Relaxed structures from a DFT study of the aqueous cleavage of the Si-Si bond of Si(AsH2)(SiH3)(OH)-SiH3 (a cluster model of silicon with arsenic) by water; 3 further explicit waters

They can include metastable forms and fragments. Learned potentials proposed many of the starting structures.

The reactants' complex (1 As, 17 H, 5 O and 3 Si atoms, singlet), relaxed in B3LYP-D4 in a continuum of water:
26
pbc="F F F"
O -0.452 -1.17 0.018
Si 1.122 -0.742 0.386
Si 2.626 -1.692 -1.153
As 1.349 1.638 0.23
Si 1.499 -1.457 2.585
O -3.082 2.25 -0.041
O -2.39 0.105 1.511
O -1.255 -0.604 -2.443
O -1.302 2.094 -2.118
H -1.705 -0.39 1
H 2.483 -3.173 -1.2
H 2.38 -1.159 -2.521
H 4.023 -1.364 -0.765
H 2.837 1.594 0.564
H 0.928 1.897 1.673
H 2.869 -1.055 3.001
H 1.372 -2.932 2.739
H 0.518 -0.804 3.494
H -4.001 2.109 -0.317
H -2.865 1.476 0.538
H -1.939 0.385 2.322
H -0.447 2.259 -1.682
H -0.584 -0.832 -3.105
H -0.757 -1 -0.923
H -1.965 2.179 -1.386
H -1.261 0.39 -2.407

The products' complex (1 As, 17 H, 5 O and 3 Si atoms, singlet), relaxed in B3LYP-D4 in a continuum of water:
26
pbc="F F F"
O 2.518 0.505 -0.033
Si 1.195 -0.059 0.778
Si 1.881 -0.574 2.959
As 0.354 -1.942 -0.431
Si -2.974 -0.284 1.688
O -0.34 0.068 -3.12
O 0.006 1.074 0.91
O 2.232 1.004 -2.668
O -1.308 1.892 -1.289
H 2.431 0.698 -1.007
H 2.387 0.621 3.69
H 2.965 -1.592 2.924
H 0.74 -1.14 3.727
H -0.414 -2.515 0.751
H 1.597 -2.784 -0.17
H -2.655 -0.614 0.28
H -1.949 -0.856 2.592
H -4.297 -0.868 2.031
H -0.713 -0.11 -3.998
H -0.346 -0.786 -2.647
H -3.043 1.187 1.862
H -0.494 1.364 0.098
H 2.229 1.96 -2.831
H 1.327 0.702 -2.914
H -1.062 1.258 -2.003
H -2.266 1.793 -1.181

An intermediate (1 As, 17 H, 5 O and 3 Si atoms, singlet), relaxed in B3LYP-D4 in a continuum of water:
26
pbc="F F F"
O -0.272 1.11 1.416
Si -0.784 -0.131 0.406
Si -1.785 -1.824 1.696
As -2.221 0.973 -1.121
Si 1.768 -3.332 0.823
O 0.694 3.445 0.397
O 0.47 -0.729 -0.483
O 1.811 0.78 -2.23
O 0.489 2.892 -2.05
H 0.196 0.876 2.234
H -3.042 -1.29 2.293
H -0.916 -2.294 2.808
H -2.137 -2.981 0.834
H -3.365 1.099 -0.123
H -2.731 -0.338 -1.705
H 2.962 -4.049 0.203
H 0.882 -4.551 1.039
H 2.306 -3.213 2.243
H 0.122 4.181 0.667
H 0.324 2.64 0.841
H 0.941 -1.588 -0.093
H 1.345 0.153 -1.608
H 1.059 2.003 -2.171
H 1.757 0.374 -3.11
H -0.447 2.625 -2.165
H 0.575 3.17 -1.041

An intermediate (1 As, 17 H, 5 O and 3 Si atoms, singlet), relaxed in B3LYP-D4 in a continuum of water:
26
pbc="F F F"
O 1.15 0.415 1.05
Si 0.854 0.053 -0.603
Si -1.331 0.02 -1.471
As 0.638 2.714 -0.753
Si 2.587 0.124 -2.185
O -1.035 -2.494 1.362
O 0.96 -1.695 -0.178
O -2.318 -0.611 2.382
O -0.926 1.461 2.35
H 1.376 -0.375 1.568
H -1.403 0.858 -2.702
H -1.869 -1.328 -1.832
H -2.3 0.607 -0.501
H 2.098 3.031 -0.428
H 0.849 2.923 -2.253
H 3.743 0.917 -1.678
H 2.119 0.771 -3.442
H 3.142 -1.211 -2.577
H -1.624 -3.019 0.797
H -1.759 -1.4 1.94
H 0.971 -2.283 -0.948
H -0.267 -2.215 0.771
H -1.749 0.286 2.372
H -2.493 -0.847 3.31
H -1.31 2.143 1.775
H -0.103 1.156 1.873
